Relaxed surfaces of Sb4Se3 (R-3m)

Miller indices refer to the conventional cell with roughly a = 4.2 Å, c = 85.4 Å. A slab's termination, or an adsorbate's site, needn't be the most stable one. Unless it was free, the lattice is the bulk crystal's, which may come from another functional.

A (0 1 -1 11) slab (64 Sb and 48 Se atoms), relaxed in r2SCAN+D4 with the first 40 atoms held:
112
Lattice="8.2372 0 0 2.0593 30.317 0 0 0 27.1952" pbc="T T F"
Se 2.059 13.044 11.361
Se 6.178 13.044 11.361
Sb 4.119 10.858 11.634
Sb 8.237 10.858 11.634
Se 4.119 5.925 11.911
Se 8.237 5.925 11.911
Se 2.059 9.005 12.066
Se 6.178 9.005 12.066
Sb 2.059 4.072 12.343
Sb 6.178 4.072 12.343
Se 4.119 1.887 12.616
Se 8.237 1.887 12.616
Sb 4.119 30.063 12.91
Sb 8.237 30.063 12.91
Sb 4.119 25.227 13.233
Sb 8.237 25.227 13.233
Se 2.059 28.181 13.328
Se 6.178 28.181 13.328
Sb 4.119 20.431 13.576
Sb 8.237 20.431 13.576
Sb 2.059 23.278 13.62
Sb 6.178 23.278 13.62
Se 4.119 15.528 13.867
Se 8.237 15.528 13.867
Sb 2.059 18.482 13.962
Sb 6.178 18.482 13.962
Sb 2.059 13.645 14.285
Sb 6.178 13.645 14.285
Se 4.119 11.505 14.579
Se 8.237 11.505 14.579
Sb 2.059 9.32 14.852
Sb 6.178 9.32 14.852
Se 2.059 4.387 15.129
Se 6.178 4.387 15.129
Se 4.119 7.466 15.284
Se 8.237 7.466 15.284
Sb 4.119 2.534 15.561
Sb 8.237 2.534 15.561
Se 2.059 0.348 15.834
Se 6.178 0.348 15.834
Sb 4.77 23.864 7.086
Sb 8.889 23.864 7.086
Sb 2.703 21.911 7.507
Sb 6.822 21.911 7.507
Se 4.252 18.636 7.574
Se 8.37 18.636 7.574
Sb 2.156 16.963 7.927
Sb 6.275 16.963 7.927
Se 4.195 14.509 8.265
Se 8.314 14.509 8.265
Sb 2.008 12.553 8.667
Sb 6.127 12.553 8.667
Se 2.079 7.467 8.906
Se 6.198 7.467 8.906
Se 4.177 10.568 9.047
Se 8.296 10.568 9.047
Sb 4.122 5.814 9.223
Sb 8.241 5.814 9.223
Se 2.078 3.35 9.549
Se 6.197 3.35 9.549
Sb 4.094 1.465 9.921
Sb 8.213 1.465 9.921
Sb 4.962 24.443 9.883
Sb 9.081 24.443 9.883
Se 4.15 29.75 10.34
Se 8.268 29.75 10.34
Sb 2.584 21.895 10.437
Sb 6.702 21.895 10.437
Se 2.166 17.081 10.612
Se 6.284 17.081 10.612
Sb 2.961 26.274 10.614
Sb 7.08 26.274 10.614
Sb 4.62 19.936 10.736
Sb 8.738 19.936 10.736
Sb 4.145 15.188 10.975
Sb 8.263 15.188 10.975
Sb 2.033 28.521 16.221
Sb 6.152 28.521 16.221
Sb 5.677 23.772 16.459
Sb 9.795 23.772 16.459
Sb 3.217 17.434 16.581
Sb 7.335 17.434 16.581
Se 4.012 26.627 16.583
Se 8.131 26.627 16.583
Sb 3.594 21.814 16.758
Sb 7.713 21.814 16.758
Se 2.028 13.959 16.855
Se 6.147 13.959 16.855
Sb 4.143 11.927 17.275
Sb 8.261 11.927 17.275
Sb 5.334 19.266 17.312
Sb 9.453 19.266 17.312
Se 2.04 10.042 17.646
Se 6.159 10.042 17.646
Sb 4.115 7.578 17.972
Sb 8.233 7.578 17.972
Se 4.06 2.824 18.148
Se 8.178 2.824 18.148
Se 2.039 5.925 18.289
Se 6.158 5.925 18.289
Sb 2.11 0.839 18.528
Sb 6.229 0.839 18.528
Se 6.101 29.2 18.931
Se 10.22 29.2 18.931
Sb 4.022 26.746 19.268
Sb 8.14 26.746 19.268
Se 1.926 25.073 19.622
Se 6.045 25.073 19.622
Sb 3.475 21.798 19.688
Sb 7.593 21.798 19.688
Sb 1.407 19.845 20.11
Sb 5.526 19.845 20.11

A (01-12) slab (24 Sb and 18 Se atoms), relaxed in r2SCAN+D4 with the first 18 atoms held:
42
Lattice="4.1186 0 0 0 27.4542 0 0 0 27.5555" pbc="T T F"
Sb 0 9.903 11.749
Sb 2.059 23.653 11.751
Sb 2.059 1.948 12.251
Sb 0 15.698 12.253
Se 0 20.854 12.701
Se 2.059 7.953 12.773
Sb 0 0.259 13.298
Se 2.059 14.114 13.309
Sb 0 6.053 13.801
Sb 2.059 19.239 13.754
Se 0 11.177 14.247
Sb 2.059 25.032 14.258
Se 0 17.339 14.782
Se 2.059 4.437 14.854
Sb 2.059 9.594 15.303
Sb 0 23.344 15.305
Sb 0 1.639 15.804
Sb 2.059 15.389 15.806
Se 0 12.384 7.737
Sb 2.059 10.798 8.295
Sb 0 3.223 8.866
Se 0 8.377 9.372
Se 2.059 21.342 9.374
Sb 2.059 1.308 9.492
Sb 2.059 6.603 10.134
Sb 0 19.846 10.224
Se 2.059 11.57 10.832
Sb 0 25.419 10.86
Se 0 4.714 11.033
Se 2.059 17.755 11.593
Se 0 7.537 15.962
Se 2.059 20.578 16.522
Se 0 13.721 16.724
Sb 2.059 27.327 16.695
Sb 2.059 5.446 17.331
Sb 0 18.689 17.422
Sb 0 23.984 18.063
Se 0 3.95 18.182
Se 2.059 16.915 18.183
Sb 2.059 22.069 18.69
Sb 0 14.493 19.261
Se 2.059 12.908 19.818

A (1 1 -2 18) slab (48 Sb and 36 Se atoms), relaxed in r2SCAN+D4 with the first 30 atoms held:
84
Lattice="7.1336 0 0 2.3779 30.0124 0 0 0 25.3724" pbc="T T F"
Se 2.378 24.571 10.726
Se 2.378 4.934 10.893
Se 3.567 20.695 11.235
Sb 4.756 15.932 11.342
Se 3.567 1.042 11.395
Sb 5.945 11.275 11.498
Sb 7.134 26.26 11.489
Sb 7.134 6.578 11.636
Sb 8.323 22.079 11.86
Sb 1.189 2.396 12.007
Sb 2.378 17.382 11.997
Se 4.756 27.614 12.101
Sb 3.567 12.725 12.153
Se 4.756 7.961 12.261
Se 5.945 23.723 12.602
Se 5.945 4.086 12.77
Se 7.134 19.848 13.111
Sb 8.323 15.084 13.219
Se 7.134 0.195 13.272
Sb 2.378 10.427 13.375
Sb 3.567 25.413 13.366
Sb 3.567 5.73 13.513
Sb 4.756 21.231 13.736
Sb 4.756 1.549 13.883
Sb 5.945 16.534 13.874
Sb 7.134 11.877 14.03
Se 8.323 26.767 13.977
Se 1.189 7.114 14.138
Se 2.378 22.875 14.479
Se 2.378 3.238 14.647
Sb 5.096 17.268 7.031
Se 2.557 6.531 7.249
Sb 3.216 15.224 7.524
Se 3.646 22.53 7.603
Se 3.846 2.73 7.776
Sb 7.123 8.299 8.153
Sb 4.777 13 8.188
Sb 7.054 28.129 8.176
Sb 1.796 4.323 8.265
Sb 8.645 23.711 8.299
Sb 3.143 18.944 8.35
Se 4.786 9.544 8.511
Se 4.84 29.373 8.56
Se 5.991 25.796 8.752
Se 6.111 6.024 8.912
Sb 1.523 16.773 9.33
Se 7.275 21.624 9.269
Sb 3.713 7.424 9.579
Sb 2.401 12.007 9.621
Sb 3.755 27.236 9.645
Se 7.15 1.705 9.732
Sb 5.635 18.162 9.673
Sb 4.785 22.848 10.028
Sb 4.896 3.064 10.119
Sb 6.944 13.628 10.135
Se 1.198 8.804 10.47
Se 8.262 28.531 10.485
Se 3.558 19.005 14.902
Se 6.005 29.291 14.887
Sb 4.945 14.181 15.237
Sb 7.104 4.961 15.344
Sb 6.993 24.745 15.253
Se 4.74 26.104 15.641
Sb 1.001 0.573 15.727
Sb 6.254 9.647 15.7
Sb 2.355 15.802 15.751
Sb 8.176 20.385 15.793
Sb 3.233 11.036 16.043
Se 4.614 6.185 16.103
Se 5.778 21.785 16.461
Se 5.899 2.013 16.621
Se 2.294 28.448 16.812
Se 7.103 18.265 16.862
Sb 1.613 8.865 17.022
Sb 3.245 4.098 17.074
Sb 2.96 23.486 17.108
Sb 7.112 14.809 17.184
Sb 4.766 19.51 17.219
Sb 7.214 29.692 17.197
Se 8.043 25.079 17.596
Se 1.11 5.279 17.77
Sb 1.539 12.585 17.848
Se 2.199 21.278 18.123
Sb 6.793 10.541 18.341

A (0 1 -1 11) slab (32 Sb and 24 Se atoms), relaxed in r2SCAN+D4 with the first 22 atoms held:
56
Lattice="4.1186 0 0 2.0593 30.317 0 0 0 27.306" pbc="T T F"
Sb 2.059 22.37 11.357
Sb 2.059 17.534 11.68
Se 4.119 20.488 11.775
Sb 2.059 12.737 12.022
Sb 4.119 15.585 12.066
Se 2.059 7.835 12.314
Sb 4.119 10.789 12.408
Sb 4.119 5.952 12.731
Se 2.059 3.812 13.026
Sb 4.119 1.626 13.299
Se 2.059 27.011 13.576
Se 4.119 30.09 13.73
Sb 4.119 25.157 14.007
Se 2.059 22.972 14.28
Sb 4.119 20.831 14.575
Sb 4.119 15.995 14.898
Se 2.059 18.949 14.992
Sb 4.119 11.199 15.24
Sb 2.059 14.046 15.284
Se 4.119 6.296 15.532
Sb 2.059 9.25 15.626
Sb 2.059 4.414 15.949
Se 0 0.005 7.426
Sb 4.119 28.655 7.669
Se 2.059 26.115 7.91
Sb 4.119 24.127 8.215
Se 2.059 22.168 8.669
Sb 4.119 19.633 8.842
Sb 2.059 17.657 8.86
Sb 2.059 12.801 9.14
Sb 4.119 14.744 9.069
Se 4.119 9.507 9.392
Sb 2.059 7.782 9.642
Se 4.119 5.328 10.03
Sb 2.059 3.326 10.255
Se 4.119 28.642 10.342
Sb 2.059 26.758 10.615
Se 4.119 1.381 10.723
Se 4.119 24.527 10.845
Se 4.119 2.257 16.461
Se 4.119 25.402 16.583
Sb 2.059 0.025 16.691
Se 2.059 28.458 16.964
Sb 2.059 23.458 17.051
Se 4.119 21.456 17.276
Sb 2.059 19.001 17.664
Se 4.119 17.277 17.914
Sb 4.119 12.04 18.237
Sb 2.059 13.982 18.166
Sb 2.059 9.127 18.446
Sb 4.119 7.15 18.464
Se 2.059 4.615 18.637
Sb 4.119 2.657 19.091
Se 2.059 0.669 19.396
Sb 2.059 28.446 19.637
Se 4.119 26.779 19.88

A (1 2 -3 11) slab (64 Sb and 48 Se atoms), relaxed in r2SCAN+D4 with the first 42 atoms held:
112
Lattice="10.8967 0 0 -3.8917 27.7941 0 0 0 24.875" pbc="T T F"
Se 1.557 12.939 10.479
Sb 6.227 8.518 10.594
Se 8.562 6.613 10.706
Sb 0 4.758 10.827
Sb 4.67 0.442 10.961
Se 2.335 3.184 11
Sb 5.448 23.963 11.102
Sb 3.113 26.59 11.12
Se -0.778 19.575 11.222
Sb -3.113 22.317 11.261
Sb 1.557 18.001 11.394
Se 3.892 16.146 11.516
Sb 6.227 14.241 11.628
Se 0 9.82 11.742
Se 8.562 12.699 11.806
Sb 2.335 8.278 11.92
Se 4.67 6.374 12.033
Sb 7.005 4.518 12.154
Sb 0.778 0.202 12.287
Se 9.34 2.945 12.326
Sb 1.557 23.724 12.428
Sb -0.778 26.35 12.447
Se 6.227 19.335 12.549
Sb 3.892 22.078 12.588
Sb -2.335 17.761 12.721
Se 0 15.906 12.842
Sb 2.335 14.002 12.955
Se 7.005 9.58 13.069
Se 4.67 12.46 13.133
Sb 9.34 8.038 13.247
Se 0.778 6.134 13.359
Sb 3.113 4.279 13.481
Sb 3.892 27.756 13.614
Se 5.448 2.705 13.653
Sb -2.335 23.484 13.755
Sb 6.227 26.11 13.773
Se 2.335 19.095 13.875
Sb 0 21.838 13.914
Sb 4.67 17.521 14.047
Se 7.005 15.666 14.169
Sb -1.557 13.762 14.281
Se 3.113 9.34 14.396
Se 0.016 20.408 7.371
Sb 2.794 27.123 7.378
Sb 7.548 22.815 7.465
Sb 2.24 18.916 7.625
Se 4.71 16.96 7.66
Sb 2.505 24.265 7.709
Sb 7.215 14.845 7.846
Se 0.684 10.622 7.966
Se -1.529 13.372 7.996
Se 5.483 7.24 8.195
Sb 2.89 9.218 8.188
Sb 1.78 1.101 8.283
Sb 7.976 5.186 8.339
Se 7.178 20.293 8.342
Se 10.219 3.837 8.504
Sb 0.054 27 8.536
Se 0.971 16.874 8.56
Sb 4.819 22.732 8.609
Sb -1.51 18.853 8.69
Sb 3.302 15.176 8.937
Se 5.536 13.289 9.071
Se 1.761 7.07 9.171
Sb -0.9 9.029 9.3
Se 7.759 10.315 9.28
Sb 8.376 0.604 9.422
Sb 4.067 5.51 9.478
Sb -1.731 24.134 9.542
Sb 7.098 27.026 9.605
Se 6.416 3.58 9.662
Sb 0.924 22.835 9.721
Sb 5.514 18.221 9.976
Se 3.066 19.832 9.993
Se 7.676 16.322 10.118
Sb -0.732 14.242 10.299
Se 3.837 10.141 10.505
Se 0.833 12.138 14.37
Sb 5.402 8.038 14.576
Se 7.89 5.958 14.757
Se 1.604 2.448 14.882
Sb 10.053 4.059 14.899
Se -1.746 18.7 15.213
Sb -0.146 27.239 15.154
Sb 4.577 23.048 15.27
Sb 2.51 25.94 15.333
Sb 0.603 16.77 15.397
Sb 7.191 21.676 15.453
Se 7.808 11.964 15.595
Sb 5.57 13.25 15.575
Se 2.909 15.21 15.704
Se -0.866 8.991 15.804
Sb 1.368 7.104 15.938
Sb 6.18 3.427 16.185
Se 3.699 5.406 16.315
Sb 0.725 23.074 16.339
Sb 6.857 27.341 16.266
Se 5.348 18.442 16.371
Se 8.389 1.987 16.533
Sb 7.591 17.094 16.536
Sb 2.89 21.179 16.592
Sb 1.78 13.061 16.687
Se -0.813 15.039 16.68
Se 6.199 8.908 16.879
Se 3.986 11.658 16.909
Sb 8.351 7.434 17.029
Se -0.04 5.32 17.215
Sb -1.727 25.809 17.166
Sb 2.43 3.364 17.25
Sb 4.127 27.259 17.41
Se 4.654 1.872 17.504
Sb -2.015 22.951 17.497

A (11-29) slab (48 Sb and 36 Se atoms), relaxed in r2SCAN+D4 with the first 30 atoms held:
84
Lattice="7.1336 0 0 -1.1889 28.0401 0 0 0 26.2424" pbc="T T F"
Se 3.567 4.611 11.068
Se 2.378 14.355 11.157
Sb 1.189 24.765 11.398
Sb 1.189 6.419 11.476
Sb 0 16.115 11.555
Sb 5.945 26.318 11.748
Se 5.945 7.869 11.803
Se 4.756 17.595 11.889
Se 4.756 0.917 12.344
Se 3.567 10.644 12.43
Sb 2.378 20.235 12.485
Sb 2.378 2.398 12.679
Sb 1.189 12.093 12.758
Sb 0 21.787 12.836
Se 0 4.157 13.076
Se 5.945 13.901 13.166
Sb 4.756 24.311 13.406
Sb 4.756 5.966 13.485
Sb 3.567 15.661 13.564
Se 2.378 7.415 13.812
Sb 2.378 25.864 13.757
Se 1.189 17.142 13.898
Se 1.189 0.463 14.353
Se 0 10.19 14.439
Sb 5.945 19.781 14.494
Sb 5.945 1.944 14.688
Sb 4.756 11.639 14.766
Sb 3.567 21.333 14.845
Se 3.567 3.703 15.085
Se 2.378 13.448 15.175
Sb 1.48 25.186 6.905
Se 2.509 15.243 7.258
Sb -0.074 17.208 7.809
Sb -0.43 23.296 7.765
Sb 1.145 7.565 7.87
Se 4.751 18.499 7.93
Sb -0.401 27.156 7.867
Se 6.098 8.914 8.016
Se 4.81 1.865 8.488
Se 3.791 11.607 8.535
Sb 1.749 13.283 8.715
Sb 2.724 3.265 8.871
Se 0.065 5.408 8.909
Sb 1.141 21.249 8.854
Se 6.077 15.092 8.976
Sb 5.085 25.234 9.233
Sb 3.687 16.572 9.341
Sb 2.072 26.588 9.307
Sb 4.945 7.037 9.482
Se 2.361 8.459 10.025
Se 1.158 18.067 10.015
Se 1.294 1.487 10.325
Sb 5.928 20.543 10.525
Sb 3.346 22.222 10.633
Se 0.017 10.984 10.682
Sb 5.952 2.81 10.762
Sb 4.881 12.371 10.761
Sb 1.064 5.687 15.482
Sb -0.007 15.249 15.48
Se 5.927 7.074 15.561
Sb 1.409 23.876 15.609
Sb 5.961 25.556 15.717
Se 4.65 16.571 15.917
Se 3.583 9.6 16.217
Se 3.597 28.032 16.228
Sb 0.999 11.021 16.76
Sb 2.258 1.486 16.902
Sb 2.684 19.511 16.935
Sb -0.33 20.865 17.009
Se 7.001 2.967 17.266
Se 5.879 12.65 17.333
Sb 3.22 14.794 17.372
Sb 3.615 24.85 17.388
Sb 4.195 4.775 17.527
Se 2.154 6.452 17.708
Se 1.135 16.194 17.755
Se -0.153 9.144 18.226
Se 0.005 27.6 18.313
Sb 6.018 0.851 18.434
Sb 4.8 10.494 18.373
Sb 5.157 18.942 18.375
Sb 5.186 22.803 18.477
Se 3.435 2.816 18.985
Sb 3.276 20.913 19.337

A (01-15) slab (32 Sb and 24 Se atoms), relaxed in r2SCAN+D4 with the first 20 atoms held:
56
Lattice="4.1186 0 0 2.0593 27.9896 0 0 0 28.2731" pbc="T T F"
Sb 2.059 7.744 11.776
Sb 4.119 25.971 12.088
Se 4.119 15.492 12.243
Se 4.119 5.68 12.544
Sb 2.059 23.19 12.7
Sb 2.059 13.428 13.011
Sb 2.059 3.664 13.323
Sb 4.119 21.382 13.524
Se 4.119 11.723 13.858
Se 2.059 18.486 14.111
Se 4.119 1.928 14.162
Se 2.059 8.691 14.415
Sb 4.119 27.022 14.749
Sb 4.119 16.75 14.95
Sb 4.119 6.987 15.262
Sb 2.059 25.214 15.573
Se 2.059 14.734 15.729
Se 2.059 4.922 16.03
Sb 4.119 22.432 16.185
Sb 4.119 12.67 16.497
Se 2.059 20.1 7.262
Se 2.059 10.458 7.772
Sb 4.119 18.567 7.944
Sb 2.059 1.571 8.182
Sb 4.119 8.901 8.411
Sb 2.059 27.633 8.593
Se 2.059 16.189 8.93
Se 2.059 6.492 9.156
Sb 4.119 24.54 9.252
Sb 4.119 14.33 9.675
Sb 2.059 22.697 9.832
Sb 4.119 4.733 9.902
Se 4.119 19.283 10.54
Se 2.059 12.544 10.584
Se 2.059 2.746 10.658
Se 4.119 9.498 11.029
Sb 2.059 17.504 11.322
Sb 2.059 27.894 11.449
Sb 2.059 20.509 16.824
Sb 4.119 2.91 16.952
Se 2.059 10.916 17.244
Se 4.119 17.668 17.615
Se 2.059 1.131 17.733
Se 4.119 7.87 17.689
Sb 2.059 15.681 18.371
Sb 2.059 25.707 18.441
Sb 2.059 6.084 18.598
Sb 4.119 23.864 19.021
Se 4.119 13.922 19.117
Se 4.119 4.225 19.343
Sb 2.059 20.77 19.68
Sb 2.059 11.513 19.862
Sb 4.119 18.844 20.091
Sb 2.059 1.847 20.329
Se 4.119 9.957 20.501
Se 4.119 0.314 21.011

A (0 2 -2 13) slab (56 Sb and 42 Se atoms), relaxed in r2SCAN+D4 with the first 41 atoms held:
98
Lattice="4.1186 0 0 2.0593 56.8437 0 0 0 27.8979" pbc="T T F"
Sb 4.119 9.715 11.571
Sb 4.119 53.982 11.724
Sb 4.119 19.479 11.859
Se 2.059 32.671 11.88
Se 2.059 7.608 12.211
Se 2.059 42.466 12.177
Sb 4.119 29.744 12.289
Sb 2.059 52.127 12.436
Se 2.059 17.42 12.513
Se 4.119 39.405 12.547
Se 4.119 49.2 12.844
Sb 4.119 5.548 12.865
Sb 2.059 27.889 13
Sb 4.119 15.312 13.153
Sb 2.059 37.652 13.288
Sb 4.119 25.075 13.44
Se 2.059 3.764 13.596
Sb 2.059 47.416 13.575
Se 2.059 13.559 13.893
Se 4.119 35.545 13.928
Sb 4.119 0.837 14.005
Sb 2.059 23.221 14.152
Se 4.119 45.357 14.229
Se 4.119 10.498 14.264
Se 4.119 20.293 14.56
Sb 2.059 33.485 14.581
Sb 4.119 55.826 14.716
Sb 2.059 43.249 14.869
Sb 2.059 8.745 15.004
Sb 2.059 53.012 15.157
Sb 2.059 18.509 15.292
Se 4.119 31.701 15.313
Se 4.119 6.638 15.644
Se 4.119 41.496 15.609
Sb 2.059 28.774 15.721
Se 4.119 16.45 15.945
Sb 4.119 51.158 15.868
Se 2.059 38.435 15.98
Sb 2.059 4.579 16.297
Se 2.059 48.23 16.277
Sb 4.119 26.919 16.432
Sb 4.119 3.927 7.542
Se 4.119 12.643 7.72
Sb 2.059 1.968 7.763
Se 4.119 22.286 7.88
Sb 2.059 11.059 8.278
Sb 2.059 55.467 8.294
Sb 2.059 20.714 8.488
Sb 4.119 53.6 8.836
Se 4.119 8.619 8.873
Se 4.119 18.34 9.347
Se 2.059 40.415 9.302
Sb 2.059 31.779 9.372
Sb 2.059 6.83 9.516
Sb 4.119 29.768 9.452
Se 2.059 50.353 9.688
Sb 2.059 16.436 9.88
Sb 4.119 38.851 9.912
Se 4.119 4.797 10.143
Sb 2.059 26.635 10.224
Sb 4.119 48.694 10.229
Sb 2.059 1.941 10.625
Sb 4.119 24.723 10.566
Se 4.119 14.583 10.671
Se 2.059 36.448 10.663
Se 2.059 11.508 10.929
Sb 2.059 56.823 11.025
Se 2.059 21.286 11.116
Sb 4.119 34.61 11.113
Se 2.059 46.377 11.14
Sb 4.119 44.254 11.575
Sb 4.119 36.646 16.58
Sb 2.059 14.304 16.669
Sb 2.059 23.635 16.933
Se 4.119 2.739 16.97
Se 2.059 34.552 17.007
Sb 4.119 46.289 17.049
Se 4.119 12.504 17.26
Sb 4.119 21.673 17.26
Se 2.059 9.461 17.475
Se 2.059 44.457 17.502
Sb 4.119 56.187 17.596
Se 2.059 19.137 17.876
Sb 4.119 32.228 17.928
Sb 2.059 54.282 17.968
Sb 4.119 42.054 18.246
Sb 4.119 7.601 18.288
Se 2.059 30.585 18.454
Sb 4.119 17.248 18.563
Sb 4.119 51.172 18.702
Sb 2.059 49.155 18.777
Se 2.059 5.727 18.866
Se 2.059 40.491 18.856
Se 2.059 15.388 19.263
Sb 4.119 3.324 19.618
Sb 4.119 12.956 19.904
Se 2.059 1.764 20.247
Se 2.059 11.353 20.43

A (12-38) slab (64 Sb and 48 Se atoms), relaxed in r2SCAN+D4 with the first 42 atoms held:
112
Lattice="10.8967 0 0 3.1134 27.5863 0 0 0 25.0813" pbc="T T F"
Sb 7.783 5.76 10.571
Se 11.675 17.168 10.711
Se 10.118 4.197 10.819
Sb 1.557 1.455 10.912
Sb 3.113 15.271 10.915
Sb 7.005 27.405 11.15
Se 7.783 10.86 11.241
Se 5.448 13.739 11.167
Sb 9.34 24.781 11.258
Sb 10.118 9.329 11.493
Sb 11.675 23.144 11.496
Se 3.113 20.403 11.589
Se 1.557 7.432 11.697
Sb 5.448 18.839 11.837
Sb 3.892 5.585 11.908
Se 7.783 16.992 12.047
Sb 8.562 1.28 12.248
Se 6.227 4.021 12.155
Sb 10.118 15.095 12.251
Se 1.557 13.564 12.503
Sb 3.113 27.23 12.486
Se 3.892 10.685 12.578
Sb 5.448 24.605 12.595
Sb 6.227 9.153 12.83
Sb 7.783 22.969 12.833
Se 10.118 20.227 12.926
Se 8.562 7.256 13.034
Sb 10.897 5.409 13.244
Sb 12.453 18.664 13.174
Se 3.892 16.816 13.384
Se 2.335 3.845 13.492
Sb 4.67 1.104 13.585
Sb 6.227 14.92 13.588
Se 8.562 13.388 13.84
Sb 10.118 27.054 13.823
Se 10.897 10.509 13.915
Sb 12.453 24.429 13.931
Sb 2.335 8.977 14.167
Sb 3.892 22.793 14.17
Se 6.227 20.052 14.262
Se 4.67 7.08 14.371
Sb 8.562 18.488 14.51
Sb 3.55 0.156 7.375
Se 8.453 11.515 7.485
Sb 10.669 10.067 7.71
Se 3.979 21.047 7.682
Sb 11.475 23.579 7.659
Se 2.35 8.096 7.753
Sb 6.401 24.905 7.854
Sb 6.177 19.551 8.03
Sb 9.517 1.862 8.082
Sb 4.841 6.032 8.064
Se 8.615 17.606 8.222
Se 7.119 4.71 8.308
Sb 11.073 15.549 8.469
Sb 0.824 0.085 8.559
Se 4.709 11.292 8.638
Se 11.121 21.079 8.636
Se 2.391 14.209 8.663
Se 9.531 7.971 8.755
Sb 6.923 9.946 8.834
Sb 8.745 23.455 8.807
Se 4.876 17.556 9.061
Sb 2.395 19.613 9.078
Sb 0.961 6.409 9.181
Sb 5.255 1.528 9.349
Se 3.233 4.475 9.367
Sb 7.865 0.157 9.622
Sb 7.145 15.894 9.605
Sb 13.073 24.913 9.731
Se 9.479 14.03 9.892
Sb 4.814 23.588 9.938
Sb 3.172 9.568 9.954
Se 11.631 11.099 9.953
Se 5.327 7.505 10.287
Se 7.002 20.604 10.336
Sb 9.452 19.069 10.367
Se 9.343 3.645 14.745
Sb 6.893 5.179 14.714
Se 11.018 16.744 14.794
Sb 0.634 0.66 15.143
Se 4.715 13.149 15.128
Sb 2.276 14.68 15.127
Se 6.866 10.218 15.189
Sb 6.385 26.922 15.35
Sb 9.2 8.354 15.476
Sb 8.48 24.091 15.459
Se 13.112 19.774 15.714
Sb 11.09 22.72 15.732
Sb 4.488 17.839 15.9
Sb 3.053 4.635 16.004
Se 11.469 6.693 16.021
Sb 9.422 14.303 16.247
Sb 7.6 0.794 16.274
Se 6.814 16.277 16.327
Se 5.224 3.17 16.445
Se 3.057 10.04 16.419
Se 11.636 12.956 16.443
Sb 4.625 24.163 16.522
Sb 5.272 8.7 16.612
Se 9.226 19.538 16.774
Se 7.73 6.642 16.859
Sb 11.504 18.216 17.017
Sb 6.828 22.386 16.999
Sb 10.169 4.697 17.051
Sb 13.057 26.93 17.227
Se 3.099 16.153 17.329
Sb 4.87 0.67 17.422
Se 1.47 3.201 17.399
Sb 5.676 14.181 17.371
Se 7.892 12.734 17.597
Sb 12.795 24.093 17.706

A (0 2 -2 13) slab (56 Sb and 42 Se atoms), relaxed in r2SCAN+D4 with the first 40 atoms held:
98
Lattice="4.1186 0 0 2.0593 56.8437 0 0 0 27.6391" pbc="T T F"
Sb 2.059 49.133 11.465
Sb 2.059 14.63 11.6
Se 4.119 27.822 11.621
Se 4.119 37.617 11.918
Se 4.119 2.759 11.953
Sb 2.059 24.895 12.03
Sb 4.119 47.278 12.177
Se 4.119 12.571 12.254
Se 2.059 34.556 12.289
Sb 2.059 0.699 12.606
Se 2.059 44.351 12.585
Sb 4.119 23.04 12.741
Sb 2.059 10.463 12.894
Sb 4.119 32.803 13.029
Sb 2.059 20.226 13.182
Sb 4.119 42.567 13.317
Se 2.059 55.759 13.338
Se 4.119 8.71 13.634
Se 2.059 30.695 13.669
Sb 4.119 52.832 13.746
Sb 4.119 18.371 13.893
Se 2.059 5.649 14.005
Se 2.059 40.508 13.97
Se 2.059 15.444 14.301
Sb 4.119 28.636 14.322
Sb 2.059 50.977 14.457
Sb 4.119 38.4 14.61
Sb 4.119 3.896 14.745
Sb 4.119 48.163 14.898
Sb 4.119 13.66 15.033
Se 2.059 26.852 15.054
Se 2.059 1.789 15.385
Se 2.059 36.647 15.35
Sb 4.119 23.925 15.462
Sb 2.059 46.308 15.609
Se 2.059 11.601 15.686
Se 4.119 33.586 15.721
Se 4.119 43.381 16.018
Sb 2.059 56.573 16.039
Sb 2.059 22.07 16.174
Se 2.059 7.796 7.424
Se 2.059 17.454 7.655
Sb 4.119 6.202 7.972
Sb 4.119 50.812 8.242
Sb 4.119 15.893 8.293
Se 2.059 3.763 8.644
Sb 2.059 48.881 8.588
Se 2.059 13.478 8.995
Se 4.119 35.561 9.042
Sb 4.119 26.906 9.116
Sb 2.059 24.89 9.196
Sb 4.119 1.921 9.365
Se 4.119 45.531 9.464
Sb 4.119 11.641 9.638
Sb 2.059 33.998 9.652
Sb 4.119 21.775 9.945
Sb 2.059 43.856 9.973
Se 2.059 0.007 10.065
Sb 2.059 54.115 10.201
Sb 2.059 19.858 10.317
Se 2.059 9.75 10.422
Se 4.119 31.596 10.396
Se 4.119 6.695 10.608
Sb 2.059 29.762 10.849
Sb 4.119 52.272 10.844
Se 4.119 16.477 10.929
Se 4.119 41.534 10.875
Sb 2.059 4.903 11.225
Sb 2.059 39.407 11.315
Sb 2.059 31.796 16.324
Sb 4.119 9.456 16.414
Se 4.119 54.726 16.71
Sb 4.119 18.931 16.795
Se 4.119 29.669 16.764
Sb 2.059 41.441 16.79
Se 2.059 7.664 17.031
Se 4.119 4.609 17.217
Se 4.119 39.607 17.243
Sb 2.059 51.345 17.322
Sb 2.059 17.088 17.438
Se 4.119 14.353 17.574
Sb 2.059 27.347 17.666
Sb 4.119 49.428 17.694
Sb 2.059 2.719 18.001
Sb 2.059 37.205 17.987
Se 4.119 25.672 18.175
Sb 2.059 12.438 18.274
Sb 2.059 46.313 18.443
Sb 4.119 44.297 18.523
Se 4.119 0.881 18.644
Se 4.119 35.642 18.597
Se 4.119 10.596 18.995
Sb 2.059 22.322 19.051
Sb 4.119 55.31 19.346
Sb 4.119 20.391 19.397
Sb 2.059 8.157 19.667
Se 2.059 53.749 19.984
Se 4.119 6.563 20.215
